Relaxed surfaces of Lu2MgS4 (Fd-3m)

Miller indices refer to the conventional cell with roughly a = 10.9 Å. A slab's termination, or an adsorbate's site, needn't be the most stable one. Unless it was free, the lattice is the bulk crystal's, which may come from another functional.

A (100) slab (16 Lu, 8 Mg and 32 S atoms), relaxed in r2SCAN+rVV10 with the first 26 atoms held:
56
Lattice="7.7133 0 0 0 15.4265 0 0 0 26.1482" pbc="T T F"
S 3.857 0.084 11.651
Lu 1.928 1.928 11.711
Lu 5.785 1.928 11.711
S 3.857 3.772 11.651
S 3.857 7.798 11.651
Lu 1.928 9.642 11.711
Lu 5.785 9.642 11.711
S 3.857 11.485 11.651
S 0 0.084 11.77
S 0 3.772 11.77
S 0 7.798 11.77
S 0 11.485 11.77
Mg 3.857 5.785 13.074
Mg 3.857 13.498 13.074
Lu 0 0 14.438
S 1.844 1.928 14.378
S 5.869 1.928 14.378
Lu 0 3.857 14.438
Lu 0 7.713 14.438
S 1.844 9.642 14.378
S 5.869 9.642 14.378
Lu 0 11.57 14.438
S 1.844 5.785 14.497
S 5.869 5.785 14.497
S 1.844 13.498 14.497
S 5.869 13.498 14.497
S 1.891 5.779 8.773
S 5.821 5.779 8.773
S 2.088 13.493 8.838
S 5.624 13.493 8.838
S 2.018 2.075 9.022
S 5.694 2.075 9.022
S 2.018 9.486 9.03
S 5.694 9.486 9.03
Lu 3.856 3.952 9.123
Lu 3.856 7.604 9.126
Lu 3.856 11.61 9.1
Lu 3.856 15.378 9.1
Mg -0.001 3.956 9.29
Mg -0.001 7.592 9.291
Mg -0.001 13.504 10.172
Mg 3.856 1.93 15.985
Mg 2.127 9.644 16.835
Mg 5.596 9.644 16.837
Lu 1.991 5.815 17.034
Lu 5.731 5.814 17.035
Lu 1.99 13.469 17.036
Lu 5.732 13.47 17.037
S 0.004 4.176 17.113
S 0.004 7.825 17.123
S 0.004 11.457 17.13
S 0.004 15.105 17.121
S 3.861 4.068 17.3
S 3.861 15.216 17.298
S 3.861 7.795 17.387
S 3.861 11.489 17.386

A (311) slab (16 Lu, 8 Mg and 32 S atoms), relaxed in r2SCAN+rVV10 with the first 19 atoms held:
56
Lattice="7.7133 0 0 -3.8566 12.791 0 0 0 28.3958" pbc="T T F"
Mg -1.928 9.884 12.196
S 1.928 7.507 12.517
S -1.928 7.456 12.625
S -0.084 1.137 12.661
S 3.941 1.137 12.661
Lu 5.785 2.907 13.43
S -0.084 4.677 14.198
S 3.941 4.677 14.198
S 1.928 11.149 14.234
S -1.928 11.098 14.342
Mg 1.928 8.721 14.663
Lu 0 0 15.074
Lu 3.857 0 15.074
Lu -1.928 6.395 15.074
Mg 1.928 4.07 15.485
S 5.785 1.693 15.806
S 1.928 1.642 15.914
S -0.084 8.114 15.95
S 3.941 8.114 15.95
S 0.111 3.674 7.393
S -1.941 10.122 7.54
S 1.895 10.066 7.836
Lu 1.594 5.156 8.622
Mg -2.058 8.036 8.631
Lu 3.89 11.565 8.633
Lu -0.084 11.587 8.656
S 1.882 0.561 9.152
Mg 6.73 2.729 9.229
S 3.657 6.805 9.226
S 5.781 0.492 9.313
S -0.006 6.986 9.397
Lu 1.919 8.722 10.063
S 1.868 4.114 10.935
S 3.771 10.42 10.938
S 5.789 4.13 11.034
S 0.088 10.455 10.957
Mg 1.963 1.601 11.328
Lu 3.842 5.794 11.803
Lu 1.931 12.229 11.825
Lu -0.018 5.827 11.881
Lu -1.984 9.832 16.813
S 5.877 5.325 17.51
S -0.134 11.661 17.464
S 3.952 11.715 17.516
S 1.971 5.323 17.559
Mg 5.982 2.901 18.105
Mg 1.905 10.639 18.225
Lu 1.941 0.71 18.318
Lu 0.061 7.1 18.297
Lu 3.907 6.967 18.631
S -1.844 8.646 19.082
S 3.978 2.012 19.195
S 1.922 8.577 19.277
S 0.286 2.345 19.407
Lu 2.382 3.899 19.673
S 3.626 5.688 20.777

A (210) slab (20 Lu, 10 Mg and 40 S atoms), relaxed in r2SCAN+rVV10 with the first 22 atoms held:
70
Lattice="10.9082 0 0 -5.4541 12.1957 0 0 0 27.5426" pbc="T T F"
Mg 4.091 4.269 11.915
S 0.06 8.51 12.445
Lu 0 2.439 12.525
S 8.241 2.519 12.498
Lu 2.727 8.537 12.525
S 2.667 2.359 12.552
S 5.394 8.564 12.605
Mg 6.818 0.61 13.135
S -0.06 4.852 13.664
Lu 8.181 4.878 13.745
Lu 5.454 10.976 13.745
S -2.787 11.056 13.718
S 5.514 4.905 13.825
S 2.787 10.896 13.771
Mg -1.364 9.147 14.354
S 0.06 1.193 14.884
S 2.787 7.398 14.937
Lu 2.727 1.22 14.964
S 5.394 1.246 15.044
S -2.787 7.237 14.991
Lu 5.454 7.317 14.964
Mg 1.364 5.488 15.574
S 7.915 4.725 7.524
S 3.053 5.113 7.467
Lu 5.593 5.368 7.998
S 7.955 1.266 8.689
Mg 2.028 3.372 8.734
S 3 1.194 8.806
S 5.306 7.701 8.811
S 0.136 7.329 8.949
Lu 2.727 7.234 8.98
Lu 5.488 1.454 9.279
Lu 8.312 3.708 9.774
S -2.653 9.88 9.973
S 0.037 3.655 10.119
S 5.599 3.83 10.104
S 2.545 9.682 10.072
Mg 3.532 11.856 10.056
Lu -0.141 9.556 10.167
Mg 6.884 8.001 10.643
Lu -2.759 12.142 11.181
S -2.669 5.987 11.302
Lu -0.043 6.079 11.26
S 2.658 6.148 11.312
S -0.049 12.074 11.251
S 0.045 0.016 11.384
Lu 2.667 9.759 16.11
S 2.773 3.6 16.161
S 8.151 3.754 16.224
S 5.383 9.692 16.205
S 0.03 9.942 16.189
Lu 5.486 3.649 16.278
Mg 9.751 1.942 16.972
Lu -2.573 6.19 17.309
S 2.836 0.054 17.369
S 5.609 6.105 17.369
S 2.749 12.15 17.351
S -0.013 6.187 17.504
Lu 5.514 0.134 17.557
Mg -3.984 10.466 18.211
Lu 2.502 2.379 18.395
S 2.58 8.5 18.446
Lu -0.109 8.641 18.394
Mg 5.028 8.191 18.483
S 5.142 2.481 18.608
S -2.678 8.403 18.66
S 0.108 2.208 18.953
Lu 2.913 10.811 19.502
S 0.341 10.87 19.766
S 5.331 10.087 19.978

A (111) slab (16 Lu, 8 Mg and 32 S atoms), relaxed in r2SCAN+rVV10:
56
Lattice="7.7133 0 0 0 13.3598 0 0 0 27.8357" pbc="T T F"
Lu 1.928 1.109 7.983
S 3.977 8.86 9.131
S 7.593 8.86 9.131
S 0.072 2.149 9.161
S 3.785 2.149 9.161
S 5.785 5.474 9.234
S 1.928 12.321 9.162
S 1.928 5.5 9.298
S 5.785 12.287 9.342
Mg 1.928 9.83 9.615
Mg 5.785 3.339 10.213
Lu 3.897 6.687 10.535
Lu 7.673 6.687 10.535
Lu 5.785 9.957 10.603
Lu 1.928 3.435 10.77
Lu 3.92 13.278 10.799
Lu 7.65 13.278 10.799
S 1.928 1.108 12.114
S 5.785 7.769 12.143
S 5.785 1.187 12.218
S 1.928 7.716 12.246
S 0.036 4.448 12.295
S 3.821 4.448 12.295
S 3.918 11.164 12.339
S 7.652 11.164 12.339
Mg 1.928 9.967 13.303
Mg 5.785 3.409 13.373
Lu 1.928 5.675 13.841
Lu 5.785 12.138 13.995
Mg 1.928 1.044 14.463
Mg 5.785 7.846 14.533
S 3.893 0.005 15.54
S 7.677 0.005 15.54
S 0.061 6.649 15.497
S 3.795 6.649 15.497
S 1.928 3.266 15.618
S 5.785 10.097 15.59
S 5.785 3.345 15.722
S 1.928 10.044 15.692
Lu 0.063 4.535 17.037
Lu 3.793 4.535 17.037
Lu 5.785 1.018 17.066
Lu 1.928 7.856 17.233
Lu 0.041 11.126 17.3
Lu 3.816 11.126 17.3
Mg 1.928 1.114 17.623
Mg 5.785 7.983 18.221
S 1.928 5.526 18.494
S 5.785 12.313 18.537
S 1.928 12.339 18.602
S 3.928 2.305 18.674
S 7.642 2.305 18.674
S 5.785 5.492 18.673
S 0.12 8.953 18.705
S 3.736 8.953 18.705
Lu 5.785 3.345 19.853

A (511) slab (40 Lu, 20 Mg and 80 S atoms), relaxed in r2SCAN+rVV10:
140
Lattice="15.4265 0 0 -3.8566 20.0396 0 0 0 25.7364" pbc="T T F"
Lu 9.641 19.08 7.751
S 11.71 0.66 8.06
S 15.286 0.66 8.059
S 9.642 11.04 8.053
S 3.93 0.722 8.2
S 7.643 0.722 8.202
S 1.928 11.066 8.157
S -1.892 11.055 8.331
S 5.749 11.052 8.333
Lu 5.786 2.354 8.805
Lu 13.499 2.585 8.767
Lu 7.749 12.652 8.873
Lu 11.532 12.655 8.87
S 9.64 14.492 8.891
S -0.137 4.437 9.032
S 11.703 4.434 9.023
Lu 0.051 12.641 9.017
Lu 3.809 12.637 9.02
S 4.013 4.384 9.143
S 7.561 4.384 9.131
S 1.929 14.65 9.318
S -1.861 14.444 9.365
S 5.718 14.442 9.367
Mg 1.939 9.138 9.55
Mg 9.631 9.167 9.509
Lu 13.494 6.076 9.826
Lu 5.789 5.998 9.858
Mg -0.116 16.185 10.02
Mg 3.974 16.183 10.021
S 9.641 18.185 10.082
S -0.13 8.081 10.248
S 11.68 8.081 10.25
Mg 1.936 4.105 10.322
Mg 9.633 4.098 10.314
S 3.988 8.075 10.26
S 7.603 8.076 10.261
S -1.925 18.062 10.281
S 5.782 18.061 10.282
Lu -0.1 19.971 10.47
Lu 3.957 19.969 10.471
Lu -3.784 19.97 10.604
Lu 7.64 19.969 10.604
Lu 5.792 9.959 10.718
Lu 13.492 9.976 10.717
S 1.928 17.873 10.813
Mg 9.64 15.813 10.908
S 13.497 1.649 11.146
S 1.881 1.732 11.203
S 9.688 1.731 11.206
S 7.712 11.808 11.309
S 11.571 11.81 11.307
S 5.786 1.428 11.358
S -0.119 11.849 11.446
S 3.977 11.846 11.449
Lu -2.074 13.645 11.971
Lu 5.93 13.64 11.973
S 1.909 5.633 12.42
S 5.79 5.639 12.442
S 9.66 5.622 12.424
S 13.494 5.642 12.377
S 4.218 15.55 12.427
S -0.361 15.552 12.426
S 7.771 15.501 12.513
S 11.512 15.502 12.512
Mg 1.929 15.926 12.638
Mg 1.93 11.607 12.798
Mg 9.641 11.588 12.798
Mg 5.783 3.237 12.938
Mg 13.499 3.256 12.938
Lu -0.007 7.429 12.876
Lu 3.857 7.422 12.868
Lu 7.72 7.415 12.86
Lu 11.57 7.422 12.868
Lu -2.184 17.443 12.868
Lu 6.041 17.441 12.868
Mg 1.928 18.957 13.099
S 7.771 19.382 13.224
S 11.512 19.383 13.223
S 1.924 9.205 13.294
S 5.804 9.212 13.317
S 13.479 9.223 13.313
S -0.361 19.334 13.309
S 4.217 19.332 13.31
S 9.646 9.202 13.36
Lu 1.784 1.205 13.764
Lu 9.787 1.199 13.766
S 3.736 2.998 14.288
S 7.832 2.995 14.29
S 0.002 3.036 14.427
S 11.569 3.034 14.43
S 1.928 13.416 14.379
S -1.975 13.113 14.53
S 5.832 13.112 14.533
S 9.642 13.196 14.591
Mg 9.643 19.071 14.828
S 1.928 17.01 14.924
Lu 1.922 4.885 15.018
Lu 9.648 4.868 15.019
Lu 7.641 14.914 15.132
Lu 11.643 14.914 15.132
Lu -0.1 14.915 15.266
Lu 3.957 14.913 15.266
Mg -1.92 10.746 15.423
Mg 5.777 10.739 15.415
S 0.11 6.768 15.475
S 3.725 6.769 15.477
S 7.843 6.764 15.488
S 11.46 6.763 15.487
S -1.926 16.823 15.454
S 5.782 16.822 15.455
S 9.642 16.699 15.654
Mg -0.117 18.701 15.716
Mg 3.972 18.699 15.716
Lu 1.924 8.846 15.878
Lu 9.646 8.769 15.91
Mg 5.774 5.706 16.187
Mg 13.509 5.677 16.227
S 5.784 0.194 16.418
S 1.995 0.402 16.37
S 9.574 0.4 16.372
S 0.152 10.46 16.605
S 3.7 10.46 16.593
Lu 3.904 2.208 16.716
Lu 7.662 2.203 16.719
S 7.85 10.407 16.705
S 11.437 10.41 16.713
S 13.499 0.352 16.845
Lu -0.035 2.192 16.863
Lu 11.607 2.189 16.866
Lu 1.927 12.49 16.931
Lu 9.641 12.259 16.97
S 1.964 3.792 17.403
S 9.605 3.789 17.405
S 0.07 14.122 17.535
S 3.784 14.122 17.536
S 5.785 3.778 17.579
S 13.498 3.804 17.683
S 7.854 14.184 17.677
S 11.43 14.184 17.676
Lu 9.642 15.804 17.986

A (310) slab (24 Lu, 12 Mg and 48 S atoms), relaxed in r2SCAN+rVV10 with the first 32 atoms held:
84
Lattice="10.9082 0 0 0 17.2474 0 0 0 24.8394" pbc="T T F"
S 10.848 4.35 10.32
S 5.514 12.973 10.32
S 8.241 6.823 11.145
Lu 0 6.899 11.107
S 2.667 6.975 11.069
S 8.121 15.447 11.145
Lu 5.454 15.523 11.107
S 2.787 15.598 11.069
S 5.394 0.825 11.894
S 0.06 9.448 11.894
S 0.06 0.9 12.045
Lu 2.727 0.862 11.97
Mg 4.091 5.174 11.97
Lu 2.727 9.486 11.97
S 5.394 9.524 12.045
Mg 1.364 13.798 11.97
Lu 0 3.449 12.832
S 8.241 3.525 12.794
Lu 5.454 12.073 12.832
S 8.121 12.149 12.794
S 2.667 3.374 12.87
S 2.787 11.998 12.87
S 10.848 5.999 13.619
S 5.514 14.622 13.619
Mg 6.818 1.725 13.694
Lu 8.181 6.037 13.694
Mg 9.545 10.348 13.694
Lu 8.181 14.66 13.694
S 5.514 6.074 13.77
S 10.848 14.698 13.77
S 2.667 0.076 14.519
S 2.787 8.699 14.519
S 2.935 5.378 7.449
S 2.519 14.002 7.449
S 7.825 5.022 7.601
S 8.537 13.646 7.601
Lu 5.486 5.612 8.014
Lu 10.876 14.236 8.014
S 5.268 8.064 8.444
S 0.187 16.687 8.444
Lu 2.69 7.733 8.6
Lu 2.764 16.357 8.6
S 0.109 7.818 8.653
S 5.345 16.442 8.653
Mg 1.855 3.85 8.913
Mg 3.599 12.473 8.913
S 8.115 1.799 9.345
S 8.248 10.423 9.345
S 2.886 1.705 9.386
S 2.568 10.329 9.386
Lu 5.607 1.614 9.485
Lu 10.755 10.238 9.485
Lu 8.18 4.3 9.979
Lu 8.183 12.924 9.979
Mg 9.493 0.04 10.167
S 5.461 4.239 10.212
Mg 6.869 8.663 10.167
S 10.901 12.863 10.212
Lu 10.899 0.022 14.637
S 8.159 8.542 14.64
Lu 5.463 8.645 14.637
S 8.203 17.166 14.64
Lu 2.876 2.653 15.297
Lu 2.578 11.277 15.297
S 0.171 2.571 15.429
S 5.283 11.195 15.429
Mg 1.498 6.952 15.505
Mg 3.956 15.576 15.505
S 5.425 2.574 15.615
S 0.029 11.197 15.615
Lu 5.362 5.148 16.125
Lu 0.092 13.772 16.125
Mg 10.512 4.802 16.228
S 8.058 5.051 16.204
Mg 5.851 13.425 16.228
S 8.304 13.675 16.204
S 2.769 5.006 16.365
S 2.685 13.63 16.365
Lu 8.315 7.474 16.928
Lu 8.047 16.097 16.928
S 5.739 7.587 17.108
S 10.624 16.211 17.108
S 10.806 6.961 17.328
S 5.557 15.585 17.328

A (310) slab (24 Lu, 12 Mg and 48 S atoms), relaxed in r2SCAN+rVV10:
84
Lattice="10.9082 0 0 0 17.2474 0 0 0 25.664" pbc="T T F"
S 2.407 10.672 7.5
S 8.57 10.237 7.57
S 5.364 4.255 8.247
Lu 10.814 10.947 8.172
S 0.373 4.359 8.557
S 0.146 13.479 8.592
S 5.371 13.031 8.667
Lu 3.01 4.499 8.794
Lu 2.817 12.947 8.751
Mg 3.5 9.116 8.945
S 8.301 6.827 9.319
S 8.204 15.654 9.281
S 2.632 6.943 9.502
S 2.903 15.502 9.472
Lu 10.821 6.706 9.557
Lu 5.603 15.47 9.606
Mg 0.482 15.787 9.611
Lu 8.153 9.311 9.888
Mg 6.715 5.096 9.997
S 5.561 0.737 10.147
S 10.889 9.369 10.197
S 10.825 0.809 10.291
S 5.486 9.487 10.265
Mg 9.289 13.772 10.331
Lu 8.109 0.752 10.403
S 8.284 3.316 11.016
Lu 0.055 3.378 10.966
S 2.741 3.485 11.142
S 8.132 11.846 11.087
Lu 5.507 12.011 11.052
S 2.82 12.132 11.19
Mg 4.19 1.643 11.927
S 0.107 5.893 11.971
Mg 1.36 10.294 11.974
S 5.456 14.52 11.997
S 0.095 14.784 11.978
Lu 2.776 5.959 12.099
S 5.432 5.994 12.085
Lu 2.81 14.753 12.072
S 8.175 8.678 12.675
S 2.851 8.545 12.784
Lu 5.553 8.501 12.759
Lu 0.099 0.122 12.905
S 8.305 0.078 12.88
S 2.721 17.193 12.989
S 10.886 2.63 13.579
Lu 8.23 2.665 13.565
Lu 8.265 11.118 13.592
S 5.561 2.731 13.693
Mg 9.644 6.981 13.737
S 5.549 11.087 13.686
S 0.002 11.351 13.667
Mg 6.814 15.577 13.69
S 8.195 5.139 14.522
S 8.274 13.739 14.474
S 2.83 5.308 14.648
Lu 0.053 13.86 14.612
S 2.678 14.025 14.577
Lu 5.509 5.246 14.698
Lu 2.655 7.872 15.261
Mg 3.834 12.099 15.333
S 5.37 7.814 15.373
S 0.032 16.384 15.399
S 0.107 7.886 15.517
S 5.435 16.502 15.467
Mg 1.261 3.528 15.667
Lu 2.699 16.56 15.776
Lu 5.367 1.917 16.107
Mg 5.936 10.084 16.053
Lu 0.148 10.401 16.058
S 8.086 1.681 16.162
S 8.357 10.369 16.192
S 2.847 1.797 16.345
S 2.75 10.217 16.383
Mg 8.954 16.755 16.719
Lu 8.464 4.125 16.87
Lu 8.271 12.924 16.913
S 10.825 12.84 16.997
S 5.827 4.264 17.107
S 5.6 12.392 17.072
S 10.818 4.368 17.417
Lu 5.36 14.924 17.492
S 3.116 15.634 18.094
S 7.861 15.199 18.164

A (211) slab (20 Lu, 10 Mg and 40 S atoms), relaxed in r2SCAN+rVV10 with the first 22 atoms held:
70
Lattice="7.7133 0 0 0 18.8935 0 0 0 26.3731" pbc="T T F"
S 1.928 14.136 11.976
Lu 1.928 0 12.073
Mg 5.785 2.362 12.073
S 5.785 4.827 12.073
Lu 5.785 9.447 12.073
S 5.785 14.067 12.073
Mg 5.785 16.532 12.073
S 1.928 4.758 12.171
S 3.941 11.056 13.138
S 7.629 11.056 13.138
S 0.084 1.54 13.235
S 3.772 1.54 13.235
Lu 0 6.298 13.187
Lu 3.857 6.298 13.187
S 5.785 7.838 14.202
Lu 1.928 3.149 14.3
S 1.928 7.769 14.3
Mg 1.928 10.234 14.3
Lu 5.785 12.596 14.3
Mg 1.928 14.957 14.3
S 1.928 17.423 14.3
S 5.785 17.354 14.397
S 5.785 17.709 7.48
S 1.928 17.427 7.736
Lu 5.785 3.356 7.993
Mg 5.785 15.373 8.282
S 3.942 4.84 8.568
S 7.628 4.84 8.568
S 0.038 14.191 8.736
S 3.819 14.191 8.736
Lu 0.031 18.667 8.864
Lu 3.825 18.667 8.864
S 1.928 1.497 9.74
S 5.785 1.549 9.69
Lu 1.928 15.565 9.726
Mg 1.928 3.992 9.849
S 1.928 11.174 9.752
Lu 5.785 6.229 9.952
S 5.785 10.979 10.008
Mg 1.928 9.057 10.626
Lu 3.872 12.566 10.797
Lu 7.698 12.566 10.797
S 3.953 7.772 10.94
S 7.616 7.772 10.94
S 0.102 17.324 10.982
S 3.755 17.324 10.982
S 0.072 4.724 15.295
S 3.784 4.724 15.295
Lu 0.025 0.059 15.384
Lu 3.831 0.059 15.384
S 3.888 14.213 15.521
S 7.682 14.213 15.521
S 1.928 1.497 16.378
Mg 5.785 5.878 16.464
Lu 1.928 6.439 16.496
S 1.928 11.06 16.639
S 5.785 11.146 16.601
Lu 5.785 15.672 16.563
S 5.785 1.415 16.668
Mg 5.785 8.723 16.689
S 4.045 7.317 17.591
S 7.525 7.317 17.591
Lu 0.071 12.613 17.559
Lu 3.785 12.613 17.559
S 3.903 17.346 17.699
S 7.667 17.346 17.699
Mg 1.928 15.867 17.842
Lu 5.785 18.746 18.484
S 5.785 14.047 18.575
S 1.928 13.827 18.973
